Relaxed surfaces of AgAuZnSiTe4 (I-4)

Miller indices refer to the conventional cell with roughly a = 6.3 Å, c = 12.0 Å. A slab's termination, or an adsorbate's site, needn't be the most stable one. Unless it was free, the lattice is the bulk crystal's, which may come from another functional.

A (101) slab (3 Ag, 3 Au, 3 Si, 12 Te and 3 Zn atoms), relaxed in r2SCAN with the first 10 atoms held:
24
Lattice="6.2908 0 0 -3.1454 6.7508 0 0 0 30.2725" pbc="T T F"
Te 1.501 5.927 11.94
Ag 3.145 3.82 12.766
Te 1.432 1.744 13.531
Au 0 6.462 14.158
Te -1.501 4.331 14.971
Si 0 2.354 15.549
Te 4.858 0.345 16.188
Zn 3.145 4.997 16.941
Te 1.501 2.996 17.506
Ag 3.145 0.889 18.332
Te 0.974 4.578 7.701
Ag 3.044 6.156 8.202
Au 2.945 3.402 8.996
Te 1.852 0.677 9.41
Si 0.027 5.309 9.961
Te -1.362 3.285 10.69
Zn 0.079 1.09 11.364
Te -1.689 5.526 19.065
Au 0.23 3.674 19.916
Te 4.912 1.483 20.365
Si 3.204 6.222 21.102
Zn 2.79 1.986 21.766
Te 1.732 4.355 21.992
Te 1.507 0.135 22.985

A (110) slab (6 Ag, 6 Au, 6 Si, 24 Te and 6 Zn atoms), relaxed in r2SCAN with the first 24 atoms held:
48
Lattice="8.8965 0 0 0 11.9465 0 0 0 27.7447" pbc="T T F"
Te 8.848 4.493 11.499
Te 4.4 10.467 11.499
Au 2.224 2.987 11.648
Zn 6.672 2.987 11.648
Zn 2.224 8.96 11.648
Au 6.672 8.96 11.648
Te 4.497 4.493 11.798
Te 0.049 10.467 11.798
Te 6.822 1.48 13.824
Te 2.374 7.453 13.824
Si 0 0 13.872
Ag 4.448 0 13.872
Te 2.074 1.48 13.921
Ag 0 5.973 13.872
Si 4.448 5.973 13.872
Te 6.523 7.453 13.921
Te 4.4 4.493 15.947
Te 8.848 10.467 15.947
Zn 2.224 2.987 16.096
Au 6.672 2.987 16.096
Au 2.224 8.96 16.096
Zn 6.672 8.96 16.096
Te 0.049 4.493 16.246
Te 4.497 10.467 16.246
Te 5.126 10.564 7.32
Te 0.17 4.542 7.473
Au 3.357 8.884 8.11
Te 2.477 0.981 8.597
Te 7.105 7.868 9.092
Zn 1.424 3.226 9.224
Te 6.512 1.699 9.368
Si 8.802 6.074 9.393
Si 4.677 11.873 9.386
Te 2.213 7.218 9.711
Ag 0.111 0.618 9.97
Ag 4.991 6.591 10.084
Ag 8.354 0.618 17.661
Ag 4.337 6.591 17.775
Te 2.236 1.245 18.033
Si 4.543 0.101 18.352
Si 8.667 5.9 18.359
Te 6.832 7.672 18.377
Zn 3.024 9.2 18.521
Te 6.24 1.894 18.653
Te 1.971 6.955 19.148
Au 1.092 2.911 19.635
Te 4.278 10.515 20.271
Te 8.219 4.591 20.424

A (101) slab (6 Ag, 6 Au, 6 Si, 24 Te and 6 Zn atoms), relaxed in r2SCAN with the first 22 atoms held:
48
Lattice="6.2908 0 0 0 13.5016 0 0 0 31.0986" pbc="T T F"
Te 1.501 5.927 11.94
Te 4.647 12.678 11.94
Ag 3.145 3.82 12.766
Ag 0 10.571 12.766
Te 1.432 1.744 13.531
Te 4.578 8.495 13.531
Au 0 6.462 14.158
Au 3.145 13.213 14.158
Te 4.789 4.331 14.971
Te 1.644 11.082 14.971
Si 0 2.354 15.549
Si 3.145 9.105 15.549
Te 4.858 0.345 16.188
Te 1.713 7.096 16.188
Zn 3.145 4.997 16.941
Zn 0 11.748 16.941
Te 1.501 2.996 17.506
Te 4.647 9.747 17.506
Ag 3.145 0.889 18.332
Ag 0 7.639 18.332
Te 4.578 5.564 19.098
Te 1.432 12.315 19.098
Te 1.158 4.814 7.771
Te 4.112 11.188 7.817
Ag 0.071 12.407 8.473
Au 3.062 3.692 9.07
Au 5.896 9.646 9.177
Te 4.718 7.195 9.272
Te 1.868 0.619 9.375
Si 0.052 5.351 9.903
Si 3.114 11.999 9.983
Te 4.994 3.309 10.749
Te 1.727 9.971 10.727
Zn 0.072 1.077 11.248
Zn 3.199 7.819 11.283
Au 0.237 3.761 19.777
Au 3.379 10.477 19.79
Te 4.833 1.527 20.421
Te 1.824 8.18 20.39
Si 3.182 6.137 21.136
Si 6.24 12.99 21.074
Zn 2.732 2.034 21.8
Zn 6.004 8.344 21.758
Te 1.611 4.347 22.01
Te 5.13 10.866 21.987
Ag 2.566 11.69 22.116
Te 1.264 0.293 23.094
Te 4.551 6.793 23.109

A (001) slab (3 Ag, 3 Au, 3 Si, 12 Te and 3 Zn atoms), relaxed in r2SCAN with the first 14 atoms held:
24
Lattice="6.2908 0 0 0 6.2908 0 0 0 32.3197" pbc="T T F"
Te 1.713 1.644 11.666
Te 4.578 4.647 11.666
Zn 3.145 0 13.173
Au 0 3.145 13.173
Te 4.789 1.432 14.68
Te 1.501 4.858 14.68
Si 0 0 16.16
Ag 3.145 3.145 16.16
Te 1.432 1.501 17.64
Te 4.858 4.789 17.64
Au 3.145 0 19.146
Zn 0 3.145 19.146
Te 4.647 1.713 20.653
Te 1.644 4.578 20.653
Te 4.549 1.729 8.608
Te 1.742 4.562 8.608
Zn 0 3.145 9.845
Ag 0 0 10.08
Si 3.145 3.145 10.152
Si 3.145 3.145 22.151
Ag 0 0 22.338
Te 1.977 1.514 23.68
Te 4.314 4.776 23.68
Au 0 3.145 23.823

A (103) slab (4 Ag, 4 Au, 4 Si, 16 Te and 4 Zn atoms), relaxed in r2SCAN with the first 12 atoms held:
32
Lattice="6.2908 0 0 -3.1454 11.1678 0 0 0 27.5018" pbc="T T F"
Ag 3.145 0.537 11.406
Te 1.501 2.776 11.74
Zn 3.145 4.792 12.247
Te 1.713 6.987 12.641
Si 3.145 9.047 13.088
Te 1.644 11.049 13.572
Au 0 2.135 13.929
Te 4.578 4.209 14.4
Ag 0 6.39 14.771
Te -1.644 8.629 15.105
Zn 0 10.645 15.612
Te 1.713 1.672 16.006
Te 1.075 3.647 7.545
Te 1.538 8.128 7.679
Au 3.015 2.123 8.235
Ag 2.697 5.684 8.576
Te 5.019 0.945 9.338
Zn 2.782 9.452 9.402
Si -0.06 3.18 9.745
Au 1 7.497 10.159
Te -1.41 5.278 10.274
Te -1.587 9.352 11.134
Si 3.167 3.696 16.439
Te 1.813 5.864 16.867
Au 3.675 7.986 17.581
Te 1.219 9.813 17.791
Ag -0.073 1.123 18.136
Zn -0.275 5.371 18.311
Te 4.514 3.267 18.521
Si -1.004 9.386 18.9
Te -1.419 7.107 19.876
Te -1.957 11.115 20.261
